Relaxed structures: Fd-3m PrPt2(111) on Fm-3m Pd(111)

1 cell of PrPt2(111) on 4 of Pd(111), with [01-1] along [10-1]; the film is strained by +0.3% and +0.3% in the plane and −0.1% along its normal. The learned potential PET-MAD placed the film on the substrate, for up to three pairs of terminations. DFT then relaxed up to 6 Å on each side of the interface, with the rest of the substrate held and the rest of the film rigid, and the same atoms of each slab alone.

The interface (24 Pd, 6 Pr and 12 Pt atoms), relaxed in r2SCAN+rVV10:
42
Lattice="5.5115 0 0 -2.7557 4.7731 0 0 0 38.4" pbc="T T F"
Pd 1.381 0.795 6.786
Pd 4.136 0.795 6.786
Pd 0.003 3.182 6.786
Pd 2.758 3.182 6.786
Pd 0.001 1.588 9.041
Pd 2.757 1.588 9.041
Pd -1.377 3.974 9.041
Pd 1.379 3.974 9.041
Pd 0 0 11.269
Pd 2.756 0 11.269
Pd -1.378 2.387 11.269
Pd 1.378 2.387 11.269
Pd 1.379 0.812 13.52
Pd 4.111 0.809 13.526
Pd -0.007 3.187 13.467
Pd 2.743 3.173 13.52
Pd -0.013 1.653 15.719
Pd -1.341 3.957 15.69
Pd 1.318 3.958 15.719
Pd 2.74 1.601 15.948
Pd -2.74 4.764 17.674
Pd 2.765 0.001 18.29
Pd -1.373 2.379 18.29
Pd 1.389 2.381 18.296
Pr 0.002 0.001 20.192
Pt 0.004 3.182 20.524
Pr 2.752 1.595 21.036
Pt 0.005 1.605 22.829
Pt -1.364 3.972 22.823
Pt 1.37 3.97 22.828
Pr 2.763 1.589 24.456
Pt 5.508 0.004 25.042
Pr -0.004 3.187 25.564
Pt 1.373 0.798 27.242
Pt 4.127 0.801 27.246
Pt 2.754 3.189 27.245
Pr -0.007 3.184 28.961
Pt 2.751 1.594 29.441
Pr 5.502 0.004 30.573
Pt -1.364 2.408 31.625
Pt 1.343 2.408 31.621
Pt -0.008 4.754 31.624

The strained slab of Fd-3m PrPt2(111) alone (6 Pr and 12 Pt atoms), relaxed in r2SCAN+rVV10:
18
Lattice="5.5115 0 0 -2.7557 4.7731 0 0 0 25.6" pbc="T T F"
Pr -2.755 4.772 7.05
Pt 0.026 3.178 7.57
Pr 2.74 1.604 8.239
Pt -0.016 1.601 9.831
Pt -1.397 3.995 9.79
Pt 1.367 3.994 9.833
Pr 2.763 1.593 11.561
Pt 0.004 0.004 12.07
Pr -0.001 3.189 12.607
Pt 1.376 0.801 14.285
Pt 4.13 0.804 14.289
Pt 2.756 3.192 14.288
Pr -0.005 3.186 16.004
Pt 2.753 1.597 16.484
Pr 5.505 0.006 17.616
Pt -1.361 2.411 18.668
Pt 1.345 2.41 18.664
Pt -0.006 4.756 18.667

The interface (24 Pd, 6 Pr and 12 Pt atoms), relaxed in r2SCAN+rVV10:
42
Lattice="5.5115 0 0 -2.7557 4.7731 0 0 0 40.32" pbc="T T F"
Pd 1.381 0.795 7.157
Pd 4.136 0.795 7.157
Pd 0.003 3.182 7.157
Pd 2.758 3.182 7.157
Pd 0.001 1.588 9.412
Pd 2.757 1.588 9.412
Pd -1.377 3.974 9.412
Pd 1.379 3.974 9.412
Pd 0 0 11.64
Pd 2.756 0 11.64
Pd -1.378 2.387 11.64
Pd 1.378 2.387 11.64
Pd 1.369 0.802 13.886
Pd 4.125 0.801 13.874
Pd -0.008 3.189 13.874
Pd 2.747 3.189 13.873
Pd -0.023 1.606 16.128
Pd 2.759 1.606 16.126
Pd -1.388 3.97 16.125
Pd 1.368 3.985 16.127
Pd 0.012 0.005 18.373
Pd 2.748 0.005 18.368
Pd 1.38 2.373 18.374
Pd -1.377 2.387 18.508
Pt 1.391 0.782 20.537
Pr 1.387 3.965 20.766
Pt 0.01 1.578 22.696
Pt 2.767 1.58 22.697
Pt -1.367 3.964 22.697
Pr 1.392 3.963 24.237
Pt -1.365 2.373 24.889
Pr 1.389 0.783 25.413
Pt 4.146 0.785 27.093
Pt 0.01 3.167 27.09
Pt 2.764 3.17 27.094
Pr 1.384 0.781 28.782
Pt 1.386 3.965 29.342
Pr -1.372 2.376 29.841
Pt 2.761 0.011 31.607
Pt 1.38 2.369 31.611
Pt -2.727 4.765 31.601
Pr 4.128 2.372 33.116

The strained slab of Fd-3m PrPt2(111) alone (6 Pr and 12 Pt atoms), relaxed in r2SCAN+rVV10:
18
Lattice="5.5115 0 0 -2.7557 4.7731 0 0 0 25.92" pbc="T T F"
Pt 1.399 0.782 6.685
Pr 1.352 3.984 7.073
Pt 0.008 1.543 8.881
Pt 2.75 1.591 8.892
Pt -1.336 3.969 8.887
Pr 1.401 3.953 10.483
Pt -1.358 2.366 11.063
Pr 1.394 0.776 11.618
Pt 4.153 0.78 13.283
Pt 0.018 3.162 13.281
Pt 2.772 3.164 13.284
Pr 1.391 0.776 14.972
Pt 1.393 3.96 15.533
Pr -1.365 2.371 16.031
Pt 2.769 0.006 17.797
Pt 1.388 2.364 17.801
Pt -2.719 4.759 17.791
Pr 4.136 2.367 19.307

The interface (24 Pd, 6 Pr and 12 Pt atoms), relaxed in r2SCAN+rVV10:
42
Lattice="5.5115 0 0 -2.7557 4.7731 0 0 0 40.32" pbc="T T F"
Pd 1.381 0.795 7.073
Pd 4.136 0.795 7.073
Pd 0.003 3.182 7.073
Pd 2.758 3.182 7.073
Pd 0.001 1.588 9.328
Pd 2.757 1.588 9.328
Pd -1.377 3.974 9.328
Pd 1.379 3.974 9.328
Pd 0 0 11.555
Pd 2.756 0 11.555
Pd -1.378 2.387 11.555
Pd 1.378 2.387 11.555
Pd 1.367 0.799 13.803
Pd 4.126 0.8 13.782
Pd -0.011 3.189 13.799
Pd 2.749 3.19 13.79
Pd -0.034 1.592 16.043
Pd 2.781 1.593 16.022
Pd 1.378 3.987 16.024
Pd -1.384 3.962 16.076
Pd 1.397 2.327 18.184
Pd 0.028 0.011 18.333
Pd 2.75 0.01 18.302
Pd -1.367 2.386 18.557
Pr 1.331 3.641 20.481
Pt -0.054 1.216 22.171
Pt 2.732 1.216 22.174
Pt -1.418 3.566 22.153
Pr 1.342 3.572 23.766
Pt 1.343 0.378 24.332
Pr 4.106 1.971 24.884
Pt -0.033 4.349 26.547
Pt 2.728 4.349 26.549
Pt 1.346 1.965 26.55
Pr 4.099 1.962 28.231
Pt 1.346 3.555 28.78
Pr 1.345 0.372 29.392
Pt 4.105 0.374 31.01
Pt -0.029 2.76 31.001
Pt 2.723 2.756 31.006
Pr 1.345 0.382 32.928
Pt 4.115 1.987 33.219

The strained slab of Fd-3m PrPt2(111) alone (6 Pr and 12 Pt atoms), relaxed in r2SCAN+rVV10:
18
Lattice="5.5115 0 0 -2.7557 4.7731 0 0 0 25.92" pbc="T T F"
Pr 1.36 3.537 6.695
Pt -0.095 1.067 8.188
Pt 2.697 1.272 8.191
Pt -1.282 3.531 8.19
Pr 1.358 3.547 9.931
Pt 1.359 0.367 10.4
Pr 4.122 1.953 10.957
Pt 1.363 1.955 12.644
Pt -0.016 4.339 12.64
Pt 2.745 4.339 12.643
Pr 4.116 1.952 14.325
Pt 1.363 3.545 14.874
Pr 1.362 0.361 15.486
Pt 4.122 0.363 17.104
Pt -0.012 2.75 17.095
Pt 2.739 2.746 17.1
Pr 1.362 0.372 19.022
Pt 4.132 1.977 19.313
